Relaxed surfaces of Nb2Co3Rh3 (Im-3m)

Miller indices refer to the conventional cell with roughly a = 7.6 Å. A slab's termination, or an adsorbate's site, needn't be the most stable one. Unless it was free, the lattice is the bulk crystal's, which may come from another functional.

A (111) slab (30 Co, 20 Nb and 30 Rh atoms, net moment 41.2 μB), relaxed in r2SCAN:
80
Lattice="10.6735 0 0 5.3368 9.2435 0 0 0 23.5608" pbc="T T F"
Rh 9.305 3.824 7.405
Rh 12.042 3.824 7.405
Rh 7.964 6.146 7.405
Rh 13.383 6.146 7.405
Rh 9.333 8.516 7.405
Rh 12.014 8.516 7.405
Co 10.674 1.484 7.502
Nb 2.729 1.576 7.537
Nb 7.945 1.576 7.537
Co 5.337 1.668 7.526
Co 4.113 3.788 7.526
Co 6.561 3.788 7.526
Nb 5.337 6.092 7.537
Nb 10.674 6.162 7.534
Co 6.622 8.501 7.502
Co 14.725 8.501 7.502
Nb 8.024 4.633 9.528
Nb 13.323 4.633 9.528
Nb 10.674 9.221 9.528
Rh 2.666 0.005 9.605
Rh 8.008 0.005 9.605
Rh 1.337 2.306 9.605
Co 4.026 2.324 9.571
Co 6.648 2.324 9.571
Rh 9.337 2.306 9.605
Co 5.337 4.595 9.571
Co 10.674 4.649 9.565
Rh 4.008 6.933 9.605
Rh 6.666 6.933 9.605
Co 9.363 6.919 9.565
Co 11.984 6.919 9.565
Nb 0 0 9.699
Co 9.363 5.405 11.72
Co 11.984 5.405 11.72
Co 10.674 7.676 11.72
Co 1.311 0.757 11.841
Rh 4.003 0.771 11.78
Rh 6.671 0.771 11.78
Co 9.363 0.757 11.841
Rh 2.669 3.081 11.78
Nb 5.337 3.081 11.78
Rh 8.005 3.081 11.78
Nb 10.674 3.081 11.78
Rh 4.003 5.392 11.78
Rh 6.671 5.392 11.78
Co 5.337 7.73 11.841
Nb 8.005 7.703 11.78
Nb 13.342 7.703 11.78
Nb 10.674 6.162 13.862
Nb 2.649 1.529 14.032
Nb 8.024 1.529 14.032
Co 10.674 1.513 13.996
Co 5.337 1.568 13.99
Co 4.026 3.838 13.99
Co 6.648 3.838 13.99
Rh 9.337 3.856 13.956
Rh 12.01 3.856 13.956
Nb 5.337 6.185 14.032
Rh 8.008 6.158 13.956
Rh 13.339 6.158 13.956
Co 6.647 8.487 13.996
Rh 9.345 8.473 13.956
Rh 12.002 8.473 13.956
Co 14.7 8.487 13.996
Nb 0 0 16.027
Nb 5.337 0.07 16.023
Co 4.113 2.374 16.035
Co 6.561 2.374 16.035
Co 5.337 4.495 16.035
Nb 2.729 4.587 16.023
Nb 7.945 4.587 16.023
Co 10.674 4.678 16.059
Co 9.388 6.905 16.059
Co 11.959 6.905 16.059
Rh 2.709 0.016 16.156
Rh 7.964 0.016 16.156
Rh 1.368 2.338 16.156
Rh 9.305 2.338 16.156
Rh 3.996 6.889 16.156
Rh 6.677 6.889 16.156

A (110) slab (12 Co, 8 Nb and 12 Rh atoms, net moment 15.3 μB), relaxed in r2SCAN with the first 16 atoms held:
32
Lattice="6.5362 0 0 -2.1787 6.1624 0 0 0 24.1193" pbc="T T F"
Co 3.235 2.334 10.018
Co 1.122 3.828 10.018
Rh 5.447 0.77 10.058
Rh -1.089 5.392 10.058
Rh 3.268 0 11.393
Nb 1.089 1.541 11.393
Rh -1.089 3.081 11.393
Nb 3.268 4.622 11.393
Rh 3.268 2.311 12.727
Rh 1.089 3.851 12.727
Co 5.48 0.747 12.767
Co -1.122 5.415 12.767
Nb 3.268 0 14.061
Co 1.056 1.494 14.061
Nb -1.089 3.081 14.061
Co 3.301 4.668 14.061
Rh 5.394 0.808 7.412
Rh -1.036 5.355 7.412
Co 3.138 2.403 7.71
Co 1.22 3.759 7.71
Nb 3.268 0 8.681
Co 1.045 1.478 8.67
Nb -1.089 3.081 8.681
Co 3.312 4.684 8.67
Co 5.475 0.75 15.408
Rh 3.262 2.315 15.432
Rh 1.095 3.848 15.432
Co -1.118 5.412 15.408
Nb 1.045 1.477 16.475
Nb 3.313 4.685 16.475
Rh 3.268 0 16.651
Rh -1.089 3.081 16.651

A (211) slab (24 Co, 16 Nb and 24 Rh atoms, net moment 30.6 μB), relaxed in r2SCAN with the first 24 atoms held:
64
Lattice="6.5362 0 0 0 10.6735 0 0 0 26.3811" pbc="T T F"
Co 5.414 1.294 11.311
Rh 5.447 4.003 11.288
Rh 5.447 6.671 11.288
Co 5.414 9.38 11.311
Nb 1.089 0 12.058
Rh 1.089 2.668 12.058
Nb 1.089 5.337 12.058
Rh 1.089 8.005 12.058
Co 3.301 1.294 12.805
Rh 3.268 4.003 12.829
Rh 3.268 6.671 12.829
Co 3.301 9.38 12.805
Co 5.414 0 13.552
Nb 5.447 2.668 13.599
Co 5.48 5.337 13.646
Nb 5.447 8.005 13.599
Rh 1.089 1.334 14.369
Co 1.056 4.043 14.393
Co 1.056 6.631 14.393
Rh 1.089 9.339 14.369
Nb 3.268 0 15.14
Rh 3.268 2.668 15.14
Nb 3.268 5.337 15.14
Rh 3.268 8.005 15.14
Co 1.235 0 7.561
Nb 1.146 2.828 7.649
Nb 1.146 7.845 7.649
Co 1.419 5.337 7.849
Rh 3.278 1.389 8.199
Rh 3.278 9.284 8.199
Co 3.308 4.008 8.331
Co 3.308 6.666 8.331
Rh 5.474 2.717 8.88
Nb 5.523 5.337 8.949
Rh 5.474 7.956 8.88
Nb 5.4 0 9.063
Rh 1.063 1.339 9.73
Rh 1.063 9.334 9.73
Co 1.108 3.997 9.788
Co 1.108 6.677 9.788
Co 3.256 5.337 10.441
Co 3.276 0 10.482
Nb 3.275 2.64 10.512
Nb 3.275 8.034 10.512
Rh 5.445 1.326 15.923
Co 5.484 4.048 15.903
Co 5.484 6.625 15.903
Rh 5.445 9.347 15.923
Co 1.083 0 16.686
Nb 1.062 2.714 16.707
Co 1.096 5.337 16.658
Nb 1.062 7.96 16.707
Co 3.266 1.259 17.467
Rh 3.33 3.987 17.457
Rh 3.33 6.686 17.457
Co 3.266 9.415 17.467
Nb 5.513 0 18.136
Nb 5.577 5.337 18.071
Rh 5.477 2.597 18.244
Rh 5.477 8.076 18.244
Co 1.32 1.245 18.779
Co 1.32 9.428 18.779
Rh 1.087 4 18.917
Rh 1.087 6.674 18.917

A (100) slab (18 Co, 12 Nb and 18 Rh atoms, net moment 24.2 μB), relaxed in r2SCAN with the first 16 atoms held:
48
Lattice="7.5473 0 0 0 7.5473 0 0 0 24.2713" pbc="T T F"
Rh 3.774 0 11.221
Nb 1.887 1.887 11.221
Nb 5.66 1.887 11.221
Rh 0 3.774 11.221
Co 3.774 3.774 11.164
Nb 1.887 5.66 11.221
Nb 5.66 5.66 11.221
Co 0 0 11.278
Co 1.83 0 13.108
Co 5.718 0 13.108
Co 0 1.83 13.108
Rh 3.774 1.887 13.108
Rh 1.887 3.774 13.108
Rh 5.66 3.774 13.108
Co 0 5.718 13.108
Rh 3.774 5.66 13.108
Rh 3.774 0 7.458
Nb 2.028 2.028 7.519
Nb 5.519 2.028 7.519
Rh 0 3.774 7.458
Nb 2.028 5.519 7.519
Nb 5.519 5.519 7.519
Co 0 0 7.556
Co 3.774 3.774 7.921
Rh 1.889 0 9.283
Rh 5.659 0 9.283
Rh 0 1.889 9.283
Rh 0 5.659 9.283
Co 3.774 1.874 9.357
Co 1.874 3.774 9.357
Co 5.673 3.774 9.357
Co 3.774 5.673 9.357
Rh 3.774 0 15.003
Nb 1.809 1.809 14.991
Nb 5.739 1.809 14.991
Rh 0 3.774 15.003
Nb 1.809 5.739 14.991
Nb 5.739 5.739 14.991
Co 0 0 15.052
Co 3.774 3.774 15.056
Co 3.774 1.952 16.773
Co 1.952 3.774 16.773
Co 5.595 3.774 16.773
Co 3.774 5.595 16.773
Rh 1.926 0 16.875
Rh 5.621 0 16.875
Rh 0 1.926 16.875
Rh 0 5.621 16.875
